Relaxed point defects in Ba2TiO4 (I4/mmm)

Each is one defect in a periodic cell, named by the atoms that it adds and removes. Nearby atoms may have rearranged, and its site needn't be the most stable one. Unless it was free, the lattice is the bulk crystal's, which may come from another functional.

One O vacancy (Ba18O35Ti9, charge +2), relaxed in r2SCAN:
62
Lattice="-6.0082 -6.0082 -6.675 -6.0082 6.0082 -6.675 6.0082 -6.0082 -6.675" pbc="T T T"
Ba -2.04 -9.97 -15.294
Ba -1.993 -6.009 -15.293
O -7.987 -4.027 -15.345
O -4.021 -4.027 -15.344
Ba -6.006 -2.001 -15.292
Ba -2.041 -2.049 -15.295
Ti -4.005 -8.01 -13.361
O -2.003 -8.013 -13.356
O -4.013 -6.012 -13.357
Ti -8.001 -4.012 -13.361
O -6.005 -4.019 -13.356
Ti -4.004 -4.013 -13.361
O -2.003 -4.01 -13.356
O -8.007 -2.011 -13.357
O -4.004 -2.01 -13.356
O 0.004 -10.102 -13.269
Ti 0.004 -7.984 -13.336
Ti 0.006 -4.016 -13.336
O 0.004 -1.933 -13.272
Ti -7.997 -0.003 -13.337
O -6.004 -0.005 -13.349
Ti -4.022 -0.004 -13.337
O -10.097 -0.007 -13.234
O -1.909 -0.008 -13.234
Ba -2.069 -9.945 -11.431
O 0.003 -8.034 -11.378
Ba -2.013 -6.01 -11.404
O -3.99 -3.997 -11.381
O 0.004 -3.992 -11.378
Ba -2.071 -2.077 -11.429
Ba -6.006 -2.015 -11.403
O -8.021 -0.004 -11.375
O -3.988 -0.004 -11.376
O -1.979 -1.987 -8.67
O 1.984 -1.986 -8.671
O -2.066 -6.012 -8.612
O 2.072 -6.011 -8.612
Ba -3.964 -3.961 -8.62
Ba 0.002 -4.013 -8.616
O -6.005 -2.06 -8.618
Ba -4.008 -0.001 -8.619
O -6.005 2.051 -8.618
Ba -3.962 3.958 -8.622
Ba 0.004 -0.002 -8.536
Ti -6.007 -6.008 -6.952
O -2 -4.007 -6.681
O 2.006 -4.006 -6.682
O -3.998 -2.005 -6.681
Ti -1.995 -2.001 -6.686
O 0.004 -1.997 -6.682
O -6.004 -0.006 -6.671
O -1.988 -0.004 -6.682
O -3.998 1.997 -6.681
Ba -3.932 -3.936 -4.755
Ba 0.004 -0.003 -4.77
Ba -3.93 3.931 -4.753
Ba 0.003 -4 -4.729
O -2.011 -2.018 -4.706
O 2.018 -2.017 -4.707
Ba -3.987 -0.002 -4.728
O -2.012 2.011 -4.706
O 0.003 -0.002 -2.073

One Ba vacancy (Ba17O36Ti9, charge -2), loosely relaxed in r2SCAN:
62
Lattice="-6.0082 -6.0082 -6.675 -6.0082 6.0082 -6.675 6.0082 -6.0082 -6.675" pbc="T T T"
O -3.907 -8.099 -15.306
Ba -2.044 -6.012 -15.296
O -8.105 -3.908 -15.308
O -3.903 -3.909 -15.302
Ba -10.024 -1.988 -15.289
Ba -6.009 -2.041 -15.286
Ba -1.991 -1.991 -15.283
O -3.972 -6.005 -13.362
Ti -4.048 -4.056 -13.413
Ti -8.013 -0.009 -13.35
Ti -4.008 -0.01 -13.353
O -1.975 -8.016 -13.328
O 0.001 -6.011 -13.346
O -6.005 -3.957 -13.343
O -1.977 -4 -13.326
O -8.011 -1.976 -13.335
O -4.004 -1.975 -13.334
O -6.005 0.005 -13.342
Ti -0.002 -0.001 -13.345
O 0.005 -0.005 -11.482
O -3.995 -8.015 -11.367
Ba -2.019 -6.013 -11.421
O -8.008 -4.007 -11.369
O -3.997 -4 -11.367
Ba -6.009 -2.019 -11.428
Ba -1.98 -1.987 -11.387
O 0.004 -8.024 -11.349
O 0 -4 -11.349
O -8.023 0 -11.349
O -3.989 0.001 -11.349
O -1.977 -6.005 -8.667
O 1.986 -6.005 -8.667
O -5.997 -1.98 -8.665
O -6.004 1.977 -8.664
Ba -4.018 -4.029 -8.613
Ba 0 -3.972 -8.617
Ba 4.015 -4.017 -8.614
O -2.101 -2.098 -8.63
Ba -3.965 0.003 -8.619
O -3.995 -6.009 -6.698
O 4.001 -6.006 -6.7
O -6.006 -4.001 -6.695
O -2.003 -4.021 -6.659
O 2.004 -4.021 -6.659
O 0.005 -2.051 -6.67
Ti -6.014 -2 -6.682
O -4.017 -2.009 -6.652
Ti -1.975 -1.978 -6.736
Ti 1.959 -1.977 -6.739
O -2.035 0.003 -6.686
Ti -6.012 1.998 -6.68
O -4.019 2.011 -6.652
Ti -1.974 1.954 -6.743
O -6.006 3.995 -6.696
Ba -0.003 -3.998 -4.75
Ba 0.007 -0.007 -4.811
Ba -4.022 -4.026 -4.708
Ba 4.024 -4.027 -4.71
O -2.003 -1.999 -4.689
Ba -3.998 0.001 -4.748
Ba -4.025 4.014 -4.707
O 0 -0.003 -2.037

One Ti vacancy (Ba18O36Ti8, charge -4), loosely relaxed in r2SCAN:
62
Lattice="-6.0082 -6.0082 -6.675 -6.0082 6.0082 -6.675 6.0082 -6.0082 -6.675" pbc="T T T"
O -6.006 -6.006 -17.576
Ba -2.008 -6.011 -15.291
O -8.036 -3.977 -15.324
O -3.978 -3.978 -15.326
Ba -6.005 -2.005 -15.29
Ba -1.869 -10.139 -15.247
Ba -1.874 -1.875 -15.247
O -3.954 -6.008 -13.35
O -6.008 -3.959 -13.351
Ti -3.964 -3.963 -13.351
O -2.009 -4.023 -13.351
O -8.004 -2.011 -13.352
O -2.01 -7.993 -13.349
Ti -8.051 -3.963 -13.349
O -4.012 -2.01 -13.349
Ba -6.008 -6.007 -11.564
Ba -1.868 -1.876 -11.453
Ba -2.008 -6.005 -11.41
O -3.978 -3.974 -11.376
Ba -6.012 -2.008 -11.409
O -0.002 -7.969 -11.325
O 0.002 -4.05 -11.324
O -7.968 0.001 -11.326
O -4.049 -0.004 -11.326
O -1.959 -6.009 -8.7
O 1.96 -6.006 -8.7
O -6.005 -1.958 -8.701
O 2.027 -2.031 -8.652
O -6.01 1.959 -8.7
Ba -4.139 -4.136 -8.575
Ba -0.002 -4.002 -8.615
O -2.032 -2.032 -8.65
Ba -4.001 0.002 -8.616
Ba -4.138 4.133 -8.572
Ba 0 -0.001 -8.46
O -3.827 -6.008 -6.676
Ti -2.013 -6.009 -6.676
O 0 -6.009 -6.675
Ti 2.013 -6.009 -6.675
O 3.827 -6.008 -6.675
O -1.997 -3.999 -6.675
O 1.996 -3.998 -6.676
O -6.008 -3.829 -6.674
O 0 -2.05 -6.675
Ti -6.009 -2.017 -6.675
O -3.999 -1.986 -6.676
Ti -2.043 -2.047 -6.674
Ti 2.043 -2.047 -6.676
O -6.008 0 -6.675
O -2.054 -0.001 -6.675
Ti -6.008 2.017 -6.675
O -3.999 1.984 -6.674
O -6.008 3.828 -6.675
Ba -4.135 -4.134 -4.777
Ba 4.133 -4.137 -4.778
Ba -4.134 4.134 -4.779
Ba 0.002 -4.004 -4.734
O -2.029 -2.032 -4.699
O 2.03 -2.03 -4.701
Ba -4 -0.003 -4.735
O -2.031 2.029 -4.698
O -0.003 -0.004 -2.446

One Ti vacancy (Ba18O36Ti8, charge -3, atomic moments summing to 0.9 μB), loosely relaxed in r2SCAN:
62
Lattice="-6.0082 -6.0082 -6.675 -6.0082 6.0082 -6.675 6.0082 -6.0082 -6.675" pbc="T T T"
O -6.006 -6.006 -17.601
Ba -2.008 -6.008 -15.286
O -8.021 -3.992 -15.329
O -3.995 -3.992 -15.33
Ba -6.008 -2.005 -15.29
Ba -1.919 -1.919 -15.234
O -2.017 -7.987 -13.351
O -2.017 -4.029 -13.351
O -7.996 -2.018 -13.351
O -4.021 -2.017 -13.351
O 0 -9.846 -13.349
O -3.981 -6.008 -13.349
Ti -8.044 -3.97 -13.349
O -6.008 -3.985 -13.349
Ti -3.972 -3.97 -13.35
Ti -3.997 -0.001 -13.35
O -2.172 0 -13.348
Ba -1.924 -1.928 -11.466
Ba -2.007 -6.009 -11.415
O -8.017 -3.996 -11.368
O -3.999 -3.994 -11.369
Ba -6.008 -2.004 -11.41
O 0 -7.976 -11.331
O 0 -4.042 -11.33
O -7.975 -0.001 -11.332
O -4.042 -0.001 -11.331
O -1.967 -6.009 -8.695
O 1.967 -6.008 -8.694
O -6.008 -1.968 -8.695
O -2.013 -2.018 -8.654
O 2.012 -2.016 -8.655
O -6.008 1.968 -8.694
Ba -4.092 -4.09 -8.559
Ba 4.09 -4.089 -8.559
Ba 0 -4.004 -8.616
Ba -4 0 -8.611
Ba -4.09 4.089 -8.559
Ba 0 0 -8.472
O -3.836 -6.009 -6.675
Ti -2.011 -6.009 -6.676
O 0 -6.009 -6.676
O -1.988 -3.992 -6.676
O 1.987 -3.991 -6.676
Ti -6.008 -2.013 -6.675
O -3.992 -1.98 -6.676
Ti -2.036 -2.04 -6.675
O -0.001 -2.024 -6.674
Ti 2.036 -2.04 -6.675
O -6.008 -0.001 -6.676
O -2.027 -0.001 -6.674
Ti -6.008 2.012 -6.675
O -3.991 1.978 -6.676
O -6.008 3.836 -6.674
Ba 0 -0.001 -4.872
Ba -4.081 -4.081 -4.792
Ba 4.082 -4.081 -4.791
Ba -4.082 4.079 -4.792
Ba 0 -4.006 -4.735
O -2.01 -2.014 -4.694
O 2.009 -2.013 -4.695
Ba -4 -0.001 -4.74
O -0.002 -0.002 -2.43

One interstitial O atom (Ba18O37Ti9, charge -1, atomic moments summing to 0.9 μB), loosely relaxed in r2SCAN:
64
Lattice="-6.0082 -6.0082 -6.675 -6.0082 6.0082 -6.675 6.0082 -6.0082 -6.675" pbc="T T T"
O -6.005 -5.993 -18.067
O -7.966 -4.005 -15.363
Ba -6.002 -5.99 -15.3
Ba -1.983 -6.01 -15.306
O -3.967 -4.004 -15.348
Ba -6.002 -2.026 -15.3
Ba -1.982 -2.007 -15.307
O -2.004 -8.046 -13.408
O -3.992 -6.012 -13.387
O -5.978 -4.004 -13.384
Ti -3.993 -4.016 -13.39
O -3.993 -1.989 -13.388
O -0.025 -10.014 -13.346
O -1.988 -4.004 -13.335
Ti 0 -4.009 -13.338
O -8.003 -2.029 -13.302
O 0.226 -4.006 -11.47
O 0.003 -8.027 -11.391
Ba -2.007 -6.089 -11.432
O -7.997 -4.004 -11.369
O -4.123 -4.003 -11.411
Ba -9.999 -1.987 -11.432
Ba -6 -1.995 -11.435
Ba -2.006 -1.925 -11.434
O -8.003 0.008 -11.363
O -4.003 0.023 -11.401
O -2.196 -4.006 -10.174
O 1.985 -6.001 -8.688
Ba -0.083 -4.009 -8.705
O -6.007 -2.002 -8.675
O 1.987 -2.007 -8.686
O -6.002 2.001 -8.689
O -1.969 -6.213 -8.582
Ba -4.074 -4.009 -8.617
Ba 3.99 -4.008 -8.646
O -1.968 -1.796 -8.582
Ba -4.009 0.014 -8.629
Ba -4.009 3.987 -8.629
O -3.961 2.003 -6.762
O -4.011 -6.007 -6.684
Ti -2.003 -6.03 -6.712
O 0.007 -6 -6.686
Ti 1.985 -6.002 -6.721
O 4.003 -5.971 -6.735
O -2.007 -4.003 -6.738
O 1.99 -4.001 -6.716
Ti -6.018 -2.012 -6.695
O -4.01 -2.003 -6.685
Ti -2.005 -1.997 -6.714
O 0.008 -2.007 -6.686
Ti 1.983 -2.029 -6.72
O -6.009 -0.012 -6.698
Ti -2.016 1.996 -6.677
O -6.009 4.016 -6.699
O -1.994 0.032 -6.63
Ba -3.989 -4.007 -4.768
Ba -0.012 -4.007 -4.766
Ba 3.994 -4.008 -4.763
Ba -3.991 -0.019 -4.758
Ba 0.008 -0.011 -4.76
O -1.995 -2.007 -4.69
O 2.006 -2.021 -4.725
O 0.001 -0.004 -2.002
Ti -0.008 0.002 -0.021

One interstitial Ba atom (Ba19O36Ti9, charge +2), loosely relaxed in r2SCAN:
64
Lattice="-6.0082 -6.0082 -6.675 -6.0082 6.0082 -6.675 6.0082 -6.0082 -6.675" pbc="T T T"
O -5.968 -5.964 -18.058
O -3.957 -7.971 -15.322
Ba -5.993 -5.969 -15.281
Ba -2.004 -6 -15.3
O -8.008 -4.004 -15.326
Ba -5.99 -2.041 -15.278
Ba -2.003 -2.011 -15.3
O -3.914 -4.006 -15.232
O -2.003 -8.076 -13.397
O -5.991 -4.007 -13.352
O -8.011 -1.99 -13.355
Ti -4.026 -0.022 -13.35
O -0.059 -10.013 -13.302
O -3.991 -6.026 -13.312
O -0.014 -6.022 -13.311
Ti -3.992 -4.003 -13.292
Ti -0.028 -4.01 -13.292
O -3.989 -1.993 -13.31
O -0.014 -1.989 -13.31
O -1.999 -4.007 -13.068
Ba -2.004 -6.471 -11.535
Ba -2.001 -1.542 -11.529
O -8.012 0.08 -11.469
O 0.04 -8.057 -11.386
O -8.007 -4.006 -11.381
Ba -9.974 -1.993 -11.425
Ba -6.048 -1.99 -11.427
O -4.046 0.04 -11.386
O -4.159 -4.009 -11.281
O 0.162 -4.005 -11.286
Ba -1.993 -4 -10.019
O -2.005 -6.16 -8.743
O -2.001 -1.848 -8.74
O 2.05 -6.051 -8.646
Ba 4.006 -4.006 -8.615
O -6.057 -1.96 -8.647
Ba -4.022 0.036 -8.608
O -6.096 2.002 -8.557
Ba -4.025 3.966 -8.607
Ba -4.482 -4.005 -8.495
Ba 0.473 -4.004 -8.501
O -2.003 -4.005 -6.939
O -4.021 -5.989 -6.721
Ti -1.999 -5.993 -6.741
O 0.012 -5.989 -6.724
O 4.003 -5.947 -6.722
Ti -5.986 -1.983 -6.677
O -4.019 -2.023 -6.721
Ti -2.003 -2.023 -6.74
O 0.014 -2.024 -6.723
Ti 1.979 -1.978 -6.677
O -2.003 -0.012 -6.678
O -4.012 2.002 -6.68
Ti -2.011 2 -6.681
Ti -5.983 5.981 -6.674
O 2.06 -4.01 -6.631
O -2.004 -2.084 -4.792
Ba -3.966 -0.014 -4.75
Ba -3.989 -4.008 -4.736
Ba -0.013 -4.006 -4.737
Ba 4.004 -4.011 -4.736
O 1.965 -2.049 -4.711
Ba -0.04 -0.016 -4.749
O -0.049 -0.042 -1.969

One interstitial Ti atom (Ba18O36Ti10, charge +4), relaxed in r2SCAN:
64
Lattice="-6.0082 -6.0082 -6.675 -6.0082 6.0082 -6.675 6.0082 -6.0082 -6.675" pbc="T T T"
O -5.988 -6.018 -18.079
O -4.048 -4.007 -15.375
O -4.009 -7.995 -15.305
Ba -2.003 -6.091 -15.338
Ba -9.979 -1.946 -15.293
Ba -6.045 -1.946 -15.291
Ba -2.003 -1.921 -15.336
Ti -3.982 -4.005 -13.564
O -2.001 -4.007 -13.457
O -2.002 -8.06 -13.406
O -4.008 -5.979 -13.373
O -4.008 -2.037 -13.373
O -8.013 -1.946 -13.399
O -9.981 -0.006 -13.351
O -6.043 -0.006 -13.351
O -0.046 -10.014 -13.294
Ti -4.008 -8.006 -13.349
O -5.942 -4.007 -13.289
Ti -8.008 0.027 -13.146
Ba -2.002 -6.263 -11.637
Ba -2.002 -1.749 -11.639
O 0.02 -8.003 -11.404
Ba -5.958 -5.967 -11.413
O -8.008 -4.006 -11.413
Ba -5.959 -2.045 -11.414
O -4.026 -0.013 -11.404
O -8.011 -0.045 -11.333
O -3.547 -4.005 -11.03
O -0.454 -4.006 -11.033
Ti -2.002 -4.006 -10.01
O -2 -5.555 -8.992
O -2.001 -2.457 -8.994
O -5.963 2.002 -8.698
O 1.997 -6.026 -8.63
Ba 4.005 -4.006 -8.633
O -6.004 -1.987 -8.63
Ba -3.971 -0.06 -8.618
Ba -0.037 -0.057 -8.617
O -2.001 2.001 -8.606
Ba -4.268 -4.006 -8.399
Ba 0.265 -4.005 -8.398
Ti -6.041 2 -6.886
Ti 2.004 -6.009 -6.675
O 4.005 -5.96 -6.731
Ti -6.006 -2.003 -6.674
O -3.971 -1.999 -6.676
O -0.034 -1.998 -6.676
O -2.004 -0.058 -6.723
O -6.003 0.032 -6.698
Ti -2.013 2 -6.681
O -6.002 3.971 -6.696
Ti -6.002 6.003 -6.674
O 2.048 -4.008 -6.62
O -4.062 2.001 -6.613
O -2.003 -4.005 -6.542
Ti -2.003 -2.031 -6.47
Ba -4.081 -4.007 -4.692
Ba 0.077 -4.006 -4.694
Ba 4.005 -4.006 -4.721
O -2.003 -1.959 -4.657
O 1.983 -1.994 -4.729
Ba -4.058 0.039 -4.735
Ba -4.055 3.964 -4.735
O 0.004 -0.018 -1.955

O in place of one Ba atom (Ba17O37Ti9, charge -2), loosely relaxed in r2SCAN:
63
Lattice="-6.0082 -6.0082 -6.675 -6.0082 6.0082 -6.675 6.0082 -6.0082 -6.675" pbc="T T T"
Ba -2.04 -6.007 -15.282
O -3.876 -3.928 -15.264
Ba -6.045 -2.162 -15.296
Ba -1.995 -2.006 -15.28
O -1.977 -8.009 -13.366
Ti -4.042 -4.037 -13.377
O -9.992 -0.035 -13.38
O -3.978 -6.024 -13.346
O -6.019 -3.977 -13.269
O -1.96 -4.031 -13.299
Ti -0.007 -3.996 -13.343
O -8.024 -2.07 -13.274
O -4 -2.017 -13.32
O -6.011 -0.051 -13.345
Ti -7.998 -3.993 -13.171
O 0.045 -0.066 -11.521
O 0.008 -8.023 -11.359
Ba -2.008 -6.042 -11.408
Ba -5.965 -1.98 -11.392
Ba -1.958 -1.948 -11.358
O -4.006 -0.027 -11.367
O -3.975 -4.024 -11.344
O 0.013 -4.026 -11.328
O -8.021 -0.04 -11.332
O -1.198 1.149 -9.215
O 1.98 -6.057 -8.671
O -5.976 -1.997 -8.666
O -2.16 2.144 -8.651
O -1.976 -6.073 -8.644
Ba -4.014 -4.031 -8.598
Ba -0.018 -3.988 -8.611
Ba 4.008 -4.023 -8.585
O -2.098 -2.145 -8.587
O 2.087 -2.105 -8.638
Ba -3.85 0.033 -8.629
O -5.979 1.953 -8.641
Ba -4.037 4.027 -8.608
Ti 1.948 -1.95 -6.756
Ti -2.021 -5.984 -6.66
Ti 1.964 -6.023 -6.702
O 4.006 -6.038 -6.714
Ti 5.986 -5.992 -6.681
O 1.968 -4.062 -6.699
O -6.007 -4.036 -6.712
O 0.001 -2.076 -6.657
Ti -5.998 -1.965 -6.704
Ti -1.972 -1.934 -6.701
O -5.992 -0.026 -6.671
O -6.008 3.955 -6.704
O -1.999 -4.089 -6.635
O -4.018 -2.041 -6.637
O -2.049 -0.025 -6.595
O -3.984 1.983 -6.61
Ba 3.994 -4.001 -4.795
Ba 0.028 -0.042 -4.784
Ba -4.081 -4.047 -4.679
Ba 0.014 -4.014 -4.736
O -2.005 -2.062 -4.674
O 1.997 -2.017 -4.703
Ba -4.04 -0.048 -4.712
Ba -4.078 4.052 -4.674
O -2.005 1.978 -4.623
O 0.019 -0.042 -2.054

O in place of one Ba atom (Ba17O37Ti9, charge -4), loosely relaxed in r2SCAN:
63
Lattice="-6.0082 -6.0082 -6.675 -6.0082 6.0082 -6.675 6.0082 -6.0082 -6.675" pbc="T T T"
O -4.127 -5.998 -16.627
Ba -2.146 -6 -15.329
Ba -10.039 -1.976 -15.254
Ba -6.046 -2.029 -15.271
Ba -2.002 -1.96 -15.279
O -3.924 -3.698 -15.179
O -0.029 -10.022 -13.371
Ti -4.107 -4.036 -13.393
O -0.022 -2.04 -13.37
Ti -0.011 -11.975 -13.332
O -2.024 -8.025 -13.292
Ti -0.008 -7.963 -13.341
O -4.01 -6.011 -13.334
O -0.002 -6.03 -13.308
O -6.02 -3.956 -13.313
O -1.98 -4.009 -13.299
Ti -0.059 -3.978 -13.34
O -8.039 -2.013 -13.327
O -10.048 -0.007 -13.316
Ti -8.007 0.024 -13.294
Ti -4.019 -0.004 -13.33
O -4.034 -1.952 -13.234
O -0.29 -0.022 -11.558
Ba -2.054 -6.007 -11.414
Ba -6.032 -2.027 -11.398
Ba -2.027 -1.995 -11.367
O -7.797 -0.01 -11.446
O -0.051 -8.012 -11.329
O -4.021 -4.007 -11.306
O -0.037 -4.027 -11.329
O -4.033 -0.002 -11.298
O -2.035 -6.019 -8.697
O 1.953 -6.007 -8.697
Ba -4.029 -4.018 -8.579
Ba -0.032 -3.981 -8.599
Ba 4.01 -4.029 -8.603
O -2.13 -2.1 -8.624
O -6.041 -2.002 -8.649
Ba -4.002 0.008 -8.602
O -6.014 1.984 -8.647
O -2.115 2.089 -8.628
O 2.063 -2.306 -8.509
O -0.005 -6.017 -6.756
O 3.924 -6.011 -6.778
O -2.029 -4.036 -6.661
O -4.062 -1.982 -6.669
Ti 1.962 -1.984 -6.715
Ti -1.984 -1.943 -6.723
O -2.055 -0.016 -6.675
O -4.016 1.956 -6.661
Ti -2.053 2.008 -6.716
O 1.967 -4.059 -6.561
O -0.04 -2.065 -6.637
Ba -0.026 0.002 -4.808
Ba -0.019 -3.982 -4.722
Ba 3.995 -4.013 -4.693
O -2.026 -1.989 -4.677
Ba -4.02 0.005 -4.73
O -2.009 1.97 -4.671
Ba -4.089 -4.042 -4.602
O 1.966 -2.007 -4.622
Ba -4.105 4.065 -4.599
O -0.019 -0.01 -2.058

O in place of one Ba atom (Ba17O37Ti9, charge -1, atomic moments summing to 0.8 μB), loosely relaxed in r2SCAN:
63
Lattice="-6.0082 -6.0082 -6.675 -6.0082 6.0082 -6.675 6.0082 -6.0082 -6.675" pbc="T T T"
Ba -2.056 -5.995 -15.288
O -3.899 -3.919 -15.274
Ba -5.98 -2.018 -15.257
Ba -2 -2.004 -15.284
O -1.99 -8.026 -13.351
Ti -0.005 -7.972 -13.351
Ti -4.063 -7.918 -13.424
Ti -4.091 -3.999 -13.376
O -8.012 -2.099 -13.355
O -9.986 -0.039 -13.392
O -3.972 -6.029 -13.336
O 0.003 -6.044 -13.331
O -6.017 -3.975 -13.276
O -1.952 -4.027 -13.317
Ti -0.06 -3.978 -13.345
O -4.005 -2.024 -13.312
O -6.002 -0.045 -13.337
Ti -8.017 -3.992 -13.116
O 0.047 -0.052 -11.525
Ba -5.964 -6.047 -11.446
Ba -2.02 -6.016 -11.401
O -3.977 -4.022 -11.352
O 0.067 -4.016 -11.365
Ba -5.966 -1.962 -11.383
Ba -1.98 -1.943 -11.361
O -8.022 -0.068 -11.365
O -0.018 -8.051 -11.34
O -3.992 -0.014 -11.348
O -1.198 0.935 -9.166
O -1.973 -6.071 -8.655
O 1.977 -6.061 -8.66
O -5.993 -2.001 -8.656
O -1.97 1.949 -8.694
Ba -4.013 -4.021 -8.609
Ba -0.013 -3.966 -8.61
Ba 4.005 -4.016 -8.581
O -2.108 -2.111 -8.595
O 2.085 -2.109 -8.627
Ba -4.016 -0.048 -8.585
O -5.971 1.953 -8.65
Ba -4.043 4.028 -8.602
Ti -6.021 -5.979 -6.697
Ti -2.022 -5.951 -6.675
Ti 1.973 -5.986 -6.676
O 4.009 -6.038 -6.713
O -2.002 -4.077 -6.655
O 1.982 -4.07 -6.683
O -6.014 -4.038 -6.714
Ti -1.965 -1.901 -6.705
O -3.924 1.972 -6.707
O -5.997 3.952 -6.705
O -0.004 -2.074 -6.646
O -4.033 -2.036 -6.637
O -2.049 -0.012 -6.588
Ba 3.99 -4.006 -4.818
Ba -4.053 -4.025 -4.693
Ba -0.005 -4.001 -4.728
O -2.008 -2.046 -4.679
O 2.01 -2.032 -4.681
Ba -4.05 -0.056 -4.709
Ba -4.083 4.079 -4.683
O -2.013 1.997 -4.599
O 0.03 -0.054 -2.05

O in place of one Ba atom (Ba17O37Ti9, charge -3, atomic moments summing to 0.8 μB), loosely relaxed in r2SCAN:
63
Lattice="-6.0082 -6.0082 -6.675 -6.0082 6.0082 -6.675 6.0082 -6.0082 -6.675" pbc="T T T"
O -3.953 -6 -16.748
Ba -2.025 -6.004 -15.265
Ba -6.048 -2.009 -15.269
Ba -2.014 -1.962 -15.265
O -3.953 -3.73 -15.21
O -0.031 -10.018 -13.354
O -4.008 -6.011 -13.357
Ti -4.113 -4.032 -13.402
O -0.024 -2.04 -13.356
O -6.052 -0.013 -13.363
Ti -0.006 -11.98 -13.31
O -2.025 -8.023 -13.302
Ti -0.006 -7.966 -13.334
O -0.011 -6.027 -13.302
O -6.032 -3.956 -13.31
O -1.985 -4.012 -13.308
Ti -0.06 -3.981 -13.333
O -8.044 -2.022 -13.325
O -4.042 -1.965 -13.252
O -10.057 -0.012 -13.321
Ti -4.017 0.002 -13.316
O -0.248 -0.018 -11.518
Ba -2.068 -6.004 -11.407
Ba -6.034 -2.018 -11.393
Ba -2.032 -2.003 -11.371
O -7.914 -0.015 -11.396
O -0.047 -8.009 -11.329
O -4.028 -4.014 -11.314
O -0.029 -4.027 -11.328
O -4.036 -0.003 -11.301
O -2.055 -6.024 -8.668
O 1.939 -6.014 -8.662
Ba -4.046 -4.021 -8.586
Ba -0.028 -3.998 -8.593
Ba 3.998 -4.036 -8.589
O -2.132 -2.11 -8.619
O -6.048 -2.006 -8.643
Ba -4.005 0.007 -8.598
O -6.023 1.984 -8.644
O -2.123 2.091 -8.628
Ba -4.051 4.032 -8.589
O 2.041 -2.28 -8.537
Ti -2.021 -5.973 -6.652
O 3.93 -6.016 -6.735
O -2.034 -4.042 -6.653
O -4.065 -1.983 -6.67
Ti 1.963 -1.965 -6.725
Ti -1.964 -1.921 -6.733
O -2.048 -0.015 -6.679
O -4.025 1.957 -6.663
Ti -2.039 2.01 -6.727
O 1.962 -4.057 -6.58
O -0.043 -2.066 -6.636
Ba -0.017 0.008 -4.791
Ba -0.017 -3.983 -4.718
Ba 3.985 -4 -4.696
Ba -4.054 -3.938 -4.681
O -2.028 -1.991 -4.674
Ba -4.013 0.006 -4.724
O -2.016 1.972 -4.663
Ba -4.065 3.961 -4.679
O 1.961 -1.998 -4.639
O -0.03 -0.012 -2.041

O in place of one Ti atom (Ba18O37Ti8, charge -2), loosely relaxed in r2SCAN:
63
Lattice="-6.0082 -6.0082 -6.675 -6.0082 6.0082 -6.675 6.0082 -6.0082 -6.675" pbc="T T T"
O -3.973 -8.026 -15.31
Ba -2.05 -6.037 -15.299
O -7.992 -4.013 -15.284
O -4.008 -3.987 -15.299
Ba -9.849 -2.051 -15.313
Ba -6.007 -2.023 -15.28
Ba -2.118 -2.032 -15.31
Ti -0.01 -8.077 -13.355
O -1.987 -3.931 -13.358
O -2.015 -7.972 -13.339
O -3.973 -5.953 -13.309
O -0.015 -5.924 -13.347
O -6.005 -3.994 -13.282
Ti -4.007 -4.021 -13.3
O -7.957 -2.008 -13.316
O -4.059 -1.998 -13.319
Ti -4.057 -0.05 -13.314
Ti -8 -0.047 -13.328
Ba -10.11 -1.867 -11.455
Ba -1.895 -1.863 -11.455
O -3.979 -7.988 -11.359
O -0.008 -7.963 -11.356
Ba -1.995 -5.995 -11.404
O 0 -3.86 -11.444
Ba -6.016 -1.999 -11.365
O -3.992 -3.997 -11.328
O -7.973 0.018 -11.326
O -4.109 0.009 -11.294
O -0.003 -0.022 -10.928
O -1.926 -5.999 -8.718
O 1.945 -6.002 -8.7
O -6.022 -1.935 -8.669
O -6.017 1.993 -8.678
Ba -0.011 -3.989 -8.624
O -2.045 -2.015 -8.632
Ba -3.973 -0.03 -8.618
Ba -4.028 -4.086 -8.545
Ba 4 -4.081 -8.53
Ba -0.005 -0.007 -8.484
O -5.86 4.141 -6.905
O -3.785 -5.985 -6.715
O -0.015 -5.943 -6.674
O -1.996 -3.955 -6.658
O 1.951 -3.945 -6.654
O -6.021 -3.848 -6.727
O -4.016 -1.96 -6.665
Ti -6.017 1.908 -6.744
O -4.017 2.052 -6.678
O 3.732 -5.919 -6.594
Ti -2.043 -2.074 -6.645
Ti 2.025 -2.075 -6.646
O -0.014 -1.983 -6.636
O -2.039 0.043 -6.621
Ti -2.011 1.977 -6.616
Ba -4.16 -4.165 -4.788
Ba 4.128 -4.139 -4.754
Ba -0.002 -0.039 -4.801
Ba -0.013 -4.008 -4.716
O -2.045 -1.986 -4.673
Ba -4.027 0.005 -4.727
O -2.01 1.992 -4.64
O 0.115 -0.373 -2.255
O -0.23 -0.569 -0.814
